Relaxed structures from a DFT study of EtOH adsorbed on 4H-SiC(0001), with one H on each top Si atom

They can include metastable forms and reference structures, such as a clean host or a free molecule. Learned potentials proposed many of the starting structures, and made any amorphous part.

A slab (C50H30OSi48), relaxed in r2SCAN+rVV10 with the first 36 atoms held:
129
Lattice="10.6518 0 0 -5.3259 9.2248 0 0 0 32" pbc="T T F"
H 0 0 5
H 5.326 0 5
H 2.663 1.537 5
H 7.989 1.537 5
H 0 3.075 5
H 5.326 3.075 5
H -2.663 4.612 5
H 2.663 4.612 5
H 0 6.15 5
H 5.326 6.15 5
H -2.663 7.687 5
H 2.663 7.687 5
C 0 0 6.098
C 5.326 0 6.098
C 2.663 1.537 6.098
C 7.989 1.537 6.098
C 0 3.075 6.098
C 5.326 3.075 6.098
C -2.663 4.612 6.098
C 2.663 4.612 6.098
C 0 6.15 6.098
C 5.326 6.15 6.098
C -2.663 7.687 6.098
C 2.663 7.687 6.098
Si 3.551 0 6.729
Si 8.877 0 6.729
Si 0.888 1.537 6.729
Si 6.213 1.537 6.729
Si -1.775 3.075 6.729
Si 3.551 3.075 6.729
Si 0.888 4.612 6.729
Si 6.213 4.612 6.729
Si -1.775 6.15 6.729
Si 3.551 6.15 6.729
Si -4.438 7.687 6.729
Si 0.888 7.687 6.729
C 3.551 0 8.617
C 8.877 0 8.617
C 0.888 1.537 8.617
C 6.214 1.537 8.617
C -1.775 3.075 8.617
C 3.551 3.075 8.617
C 0.888 4.612 8.617
C 6.214 4.612 8.617
C -1.775 6.15 8.617
C 3.551 6.15 8.617
C -4.438 7.687 8.617
C 0.888 7.687 8.617
Si 0 0 9.246
Si 5.326 0 9.246
Si 2.663 1.537 9.246
Si 7.989 1.537 9.246
Si 0 3.074 9.246
Si 5.326 3.075 9.246
Si -2.663 4.612 9.246
Si 2.663 4.612 9.246
Si 0 6.149 9.245
Si 5.326 6.149 9.246
Si -2.663 7.687 9.246
Si 2.663 7.687 9.246
C 0 0 11.13
C 5.326 0 11.129
C 2.663 1.537 11.13
C 7.989 1.537 11.13
C 0 3.074 11.129
C 5.326 3.075 11.13
C -2.663 4.612 11.129
C 2.663 4.612 11.129
C 0 6.149 11.129
C 5.326 6.149 11.13
C -2.663 7.687 11.129
C 2.663 7.687 11.129
Si 1.775 0 11.765
Si 7.101 0 11.764
Si -0.888 1.537 11.765
Si 4.438 1.537 11.764
Si 1.776 3.074 11.764
Si 7.101 3.074 11.765
Si -0.888 4.611 11.762
Si 4.438 4.612 11.765
Si -3.551 6.149 11.765
Si 1.776 6.149 11.762
Si -0.888 7.687 11.762
Si 4.439 7.687 11.764
C 1.775 -0.001 13.657
C 7.101 -0.001 13.655
C -0.888 1.537 13.657
C 4.438 1.537 13.656
C 1.775 3.074 13.656
C 7.101 3.075 13.657
C -0.888 4.611 13.654
C 4.438 4.612 13.658
C -3.551 6.149 13.657
C 1.776 6.149 13.654
C -0.888 7.687 13.655
C 4.439 7.687 13.655
Si 5.327 0 14.271
Si 2.663 1.537 14.275
Si 7.989 1.536 14.274
Si 0.001 3.074 14.273
Si 5.326 3.074 14.275
Si -2.663 4.612 14.274
Si 2.663 4.612 14.274
Si 0 6.149 14.258
Si 5.326 6.15 14.277
Si -2.664 7.686 14.273
Si 2.664 7.687 14.273
Si -5.326 9.224 14.275
H 2.664 1.536 15.765
H 7.986 1.534 15.765
H 0 3.08 15.764
H 5.326 3.072 15.765
H -2.659 4.614 15.764
H 2.656 4.616 15.765
H -0.004 6.145 15.753
H 5.326 6.151 15.766
H -2.66 7.686 15.763
H 2.665 7.681 15.762
H -0.001 9.222 15.762
H 5.325 9.223 15.765
H 1.275 6.198 17.355
H -0.782 7.519 17.716
H 1.518 8.531 17.653
O 1.74 6.518 18.136
C 1.233 7.814 18.438
C -0.269 7.823 18.633
H -0.621 8.824 18.891
H -0.558 7.135 19.429
H 1.744 8.117 19.353

A slab (C50H30OSi48), relaxed in r2SCAN+rVV10 with the first 36 atoms held:
129
Lattice="10.6518 0 0 -5.3259 9.2248 0 0 0 32" pbc="T T F"
H 0 0 5
H 5.326 0 5
H 2.663 1.537 5
H 7.989 1.537 5
H 0 3.075 5
H 5.326 3.075 5
H -2.663 4.612 5
H 2.663 4.612 5
H 0 6.15 5
H 5.326 6.15 5
H -2.663 7.687 5
H 2.663 7.687 5
C 0 0 6.098
C 5.326 0 6.098
C 2.663 1.537 6.098
C 7.989 1.537 6.098
C 0 3.075 6.098
C 5.326 3.075 6.098
C -2.663 4.612 6.098
C 2.663 4.612 6.098
C 0 6.15 6.098
C 5.326 6.15 6.098
C -2.663 7.687 6.098
C 2.663 7.687 6.098
Si 3.551 0 6.729
Si 8.877 0 6.729
Si 0.888 1.537 6.729
Si 6.213 1.537 6.729
Si -1.775 3.075 6.729
Si 3.551 3.075 6.729
Si 0.888 4.612 6.729
Si 6.213 4.612 6.729
Si -1.775 6.15 6.729
Si 3.551 6.15 6.729
Si -4.438 7.687 6.729
Si 0.888 7.687 6.729
C 3.551 0 8.617
C 8.877 0 8.617
C 0.888 1.537 8.617
C 6.214 1.537 8.617
C -1.775 3.075 8.617
C 3.551 3.075 8.617
C 0.888 4.612 8.617
C 6.214 4.612 8.617
C -1.775 6.15 8.617
C 3.551 6.15 8.617
C -4.438 7.687 8.617
C 0.888 7.687 8.617
Si 0 0 9.246
Si 5.326 0 9.246
Si 2.663 1.537 9.246
Si 7.989 1.537 9.246
Si 0 3.075 9.246
Si 5.326 3.075 9.246
Si -2.663 4.612 9.246
Si 2.663 4.612 9.245
Si 0 6.15 9.246
Si 5.326 6.15 9.246
Si -2.663 7.687 9.246
Si 2.663 7.688 9.246
C 0 0 11.129
C 5.326 0 11.13
C 2.664 1.538 11.129
C 7.989 1.537 11.129
C 0 3.075 11.129
C 5.326 3.075 11.13
C -2.663 4.612 11.129
C 2.664 4.612 11.129
C 0 6.15 11.129
C 5.326 6.15 11.13
C -2.663 7.687 11.129
C 2.663 7.688 11.129
Si 1.776 0 11.763
Si 7.101 0 11.765
Si -0.888 1.537 11.763
Si 4.439 1.537 11.765
Si 1.776 3.075 11.763
Si 7.101 3.075 11.764
Si -0.887 4.612 11.763
Si 4.438 4.612 11.764
Si -3.55 6.15 11.763
Si 1.776 6.15 11.763
Si -0.888 7.688 11.765
Si 4.438 7.687 11.764
C 1.775 0.001 13.654
C 7.101 0 13.657
C -0.888 1.537 13.655
C 4.439 1.537 13.657
C 1.776 3.075 13.655
C 7.101 3.075 13.657
C -0.887 4.612 13.656
C 4.438 4.612 13.657
C -3.55 6.15 13.656
C 1.776 6.15 13.652
C -0.888 7.688 13.656
C 4.439 7.687 13.657
Si 0.001 0 14.272
Si 2.663 1.537 14.273
Si 7.989 1.537 14.273
Si 0.001 3.074 14.27
Si 5.326 3.075 14.273
Si -2.662 4.613 14.268
Si 2.662 4.614 14.272
Si 5.327 6.15 14.271
Si 0.002 6.151 14.274
Si -2.663 7.689 14.275
Si 2.663 7.686 14.272
Si 0 9.223 14.278
H 0.001 0.001 15.763
H 2.661 1.538 15.764
H 7.991 1.539 15.764
H 0.002 3.07 15.761
H 5.328 3.076 15.764
H 2.658 4.616 15.764
H 7.987 4.61 15.761
H 5.33 6.149 15.763
H 0.007 6.152 15.759
H -2.67 7.695 15.763
H 2.662 7.684 15.763
H 0.001 9.222 15.767
H -0.644 4.633 17.549
H -2.408 6.109 17.702
H 1.069 6.412 17.907
O -1.556 6.451 17.988
C -0.738 5.348 18.377
C 0.618 5.892 18.754
H 1.283 5.083 19.058
H -1.188 4.818 19.226
H 0.529 6.6 19.579

A slab (C50H30OSi48), relaxed in r2SCAN+rVV10 with the first 36 atoms held:
129
Lattice="10.6518 0 0 -5.3259 9.2248 0 0 0 32" pbc="T T F"
H 0 0 5
H 5.326 0 5
H 2.663 1.537 5
H 7.989 1.537 5
H 0 3.075 5
H 5.326 3.075 5
H -2.663 4.612 5
H 2.663 4.612 5
H 0 6.15 5
H 5.326 6.15 5
H -2.663 7.687 5
H 2.663 7.687 5
C 0 0 6.098
C 5.326 0 6.098
C 2.663 1.537 6.098
C 7.989 1.537 6.098
C 0 3.075 6.098
C 5.326 3.075 6.098
C -2.663 4.612 6.098
C 2.663 4.612 6.098
C 0 6.15 6.098
C 5.326 6.15 6.098
C -2.663 7.687 6.098
C 2.663 7.687 6.098
Si 3.551 0 6.729
Si 8.877 0 6.729
Si 0.888 1.537 6.729
Si 6.213 1.537 6.729
Si -1.775 3.075 6.729
Si 3.551 3.075 6.729
Si 0.888 4.612 6.729
Si 6.213 4.612 6.729
Si -1.775 6.15 6.729
Si 3.551 6.15 6.729
Si -4.438 7.687 6.729
Si 0.888 7.687 6.729
C 3.551 0 8.617
C 8.877 0 8.617
C 0.888 1.537 8.617
C 6.214 1.537 8.617
C -1.775 3.075 8.617
C 3.551 3.075 8.617
C 0.888 4.612 8.617
C 6.214 4.612 8.617
C -1.775 6.15 8.617
C 3.551 6.15 8.617
C -4.438 7.687 8.617
C 0.888 7.687 8.617
Si 0 0 9.246
Si 5.326 0 9.246
Si 2.663 1.537 9.246
Si 7.989 1.537 9.246
Si 0 3.075 9.246
Si 5.326 3.075 9.246
Si -2.663 4.612 9.246
Si 2.663 4.612 9.246
Si 0 6.15 9.246
Si 5.326 6.149 9.246
Si -2.663 7.687 9.246
Si 2.663 7.687 9.246
C 0 0 11.129
C 5.326 -0.001 11.129
C 2.663 1.537 11.129
C 7.989 1.537 11.129
C 0 3.074 11.129
C 5.326 3.075 11.129
C -2.663 4.612 11.129
C 2.663 4.612 11.13
C 0.001 6.15 11.129
C 5.327 6.149 11.13
C -2.662 7.687 11.129
C 2.663 7.687 11.13
Si 1.776 0 11.763
Si 7.101 0 11.764
Si -0.887 1.537 11.764
Si 4.438 1.537 11.763
Si 1.776 3.075 11.764
Si 7.101 3.074 11.762
Si -0.887 4.612 11.764
Si 4.439 4.612 11.763
Si -3.55 6.15 11.765
Si 1.775 6.149 11.765
Si -0.887 7.687 11.765
Si 4.439 7.687 11.764
C 1.775 0 13.654
C 7.102 -0.001 13.657
C -0.887 1.537 13.657
C 4.438 1.536 13.655
C 1.776 3.075 13.657
C 7.101 3.074 13.653
C -0.887 4.612 13.654
C 4.439 4.612 13.657
C -3.549 6.15 13.658
C 1.775 6.149 13.657
C -0.887 7.687 13.657
C 4.439 7.686 13.657
Si 0.002 -0.001 14.27
Si 5.326 -0.001 14.274
Si 2.663 1.537 14.272
Si 7.988 1.538 14.272
Si 0 3.076 14.273
Si 5.327 3.073 14.269
Si -2.662 4.61 14.274
Si 2.663 4.612 14.273
Si -0.001 6.149 14.277
Si 5.328 6.149 14.268
Si -2.662 7.689 14.275
Si 2.663 7.687 14.273
H 5.327 0.002 15.764
H 2.663 1.536 15.763
H 7.987 1.542 15.764
H -0.001 3.075 15.764
H 5.326 3.071 15.76
H 2.666 4.612 15.764
H 7.993 4.604 15.759
H -0.003 6.146 15.767
H 5.324 6.15 15.762
H -2.662 7.699 15.763
H 2.666 7.687 15.764
H -5.322 9.22 15.762
H 6.366 4.377 17.593
H 6.783 6.638 17.662
H -1.886 3.777 17.927
O -3.148 6.08 17.965
C 6.956 4.835 18.399
C 8.105 3.936 18.782
H 7.736 2.966 19.119
H 6.288 4.991 19.255
H -1.963 4.386 19.586

A slab (C50H30OSi48), relaxed in r2SCAN+rVV10 with the first 36 atoms held:
129
Lattice="10.6518 0 0 -5.3259 9.2248 0 0 0 32" pbc="T T F"
H 0 0 5
H 5.326 0 5
H 2.663 1.537 5
H 7.989 1.537 5
H 0 3.075 5
H 5.326 3.075 5
H -2.663 4.612 5
H 2.663 4.612 5
H 0 6.15 5
H 5.326 6.15 5
H -2.663 7.687 5
H 2.663 7.687 5
C 0 0 6.098
C 5.326 0 6.098
C 2.663 1.537 6.098
C 7.989 1.537 6.098
C 0 3.075 6.098
C 5.326 3.075 6.098
C -2.663 4.612 6.098
C 2.663 4.612 6.098
C 0 6.15 6.098
C 5.326 6.15 6.098
C -2.663 7.687 6.098
C 2.663 7.687 6.098
Si 3.551 0 6.729
Si 8.877 0 6.729
Si 0.888 1.537 6.729
Si 6.213 1.537 6.729
Si -1.775 3.075 6.729
Si 3.551 3.075 6.729
Si 0.888 4.612 6.729
Si 6.213 4.612 6.729
Si -1.775 6.15 6.729
Si 3.551 6.15 6.729
Si -4.438 7.687 6.729
Si 0.888 7.687 6.729
C 3.551 0 8.617
C 8.877 0 8.617
C 0.888 1.537 8.617
C 6.214 1.537 8.617
C -1.775 3.075 8.617
C 3.551 3.075 8.617
C 0.888 4.612 8.617
C 6.214 4.612 8.617
C -1.775 6.15 8.617
C 3.551 6.15 8.617
C -4.438 7.687 8.617
C 0.888 7.687 8.617
Si 0 0 9.246
Si 5.326 0 9.246
Si 2.663 1.537 9.246
Si 7.989 1.537 9.246
Si 0 3.075 9.246
Si 5.326 3.075 9.245
Si -2.663 4.612 9.246
Si 2.663 4.612 9.246
Si 0 6.15 9.246
Si 5.326 6.15 9.246
Si -2.663 7.687 9.246
Si 2.663 7.687 9.246
C 0 0 11.13
C 5.326 -0.001 11.13
C 2.663 1.537 11.129
C 7.989 1.537 11.129
C 0 3.075 11.13
C 5.326 3.075 11.129
C -2.663 4.612 11.129
C 2.663 4.612 11.129
C 0 6.15 11.13
C 5.326 6.15 11.129
C -2.663 7.687 11.129
C 2.663 7.687 11.129
Si 1.775 0 11.765
Si 7.101 0 11.764
Si -0.887 1.537 11.765
Si 4.438 1.537 11.762
Si 1.775 3.075 11.764
Si 7.102 3.075 11.762
Si -0.888 4.612 11.765
Si 4.438 4.613 11.762
Si 1.775 6.15 11.764
Si -3.55 6.15 11.764
Si -0.888 7.687 11.765
Si 4.438 7.688 11.764
C 1.776 0 13.657
C 7.102 -0.001 13.657
C -0.888 1.538 13.657
C 4.438 1.537 13.655
C 1.775 3.075 13.655
C 7.102 3.075 13.654
C -0.888 4.612 13.658
C 4.438 4.613 13.655
C 1.776 6.149 13.656
C -3.55 6.15 13.654
C -0.887 7.687 13.657
C 4.438 7.688 13.655
Si 0 -0.001 14.275
Si 5.326 -0.001 14.274
Si 2.662 1.538 14.273
Si 7.989 1.537 14.273
Si 0 3.075 14.275
Si 5.326 3.075 14.259
Si -2.664 4.613 14.274
Si 2.663 4.612 14.271
Si 0 6.15 14.275
Si 5.327 6.152 14.273
Si -2.663 7.687 14.277
Si 2.664 7.686 14.274
H 5.325 0.004 15.764
H 2.665 1.54 15.763
H 7.986 1.541 15.764
H 0.003 3.075 15.765
H 5.325 3.068 15.754
H 2.663 4.609 15.762
H 7.981 4.61 15.765
H 0.003 6.15 15.765
H 5.333 6.151 15.761
H -2.664 7.685 15.766
H 2.665 7.684 15.764
H 5.325 9.223 15.765
H 5.855 4.214 17.367
H 3.995 5.653 17.628
H 3.664 3.167 17.806
O 5.836 4.816 18.118
C 4.47 5.072 18.431
C 3.684 3.804 18.695
H 2.649 4.037 18.956
H 4.492 5.705 19.319
H 4.131 3.236 19.512
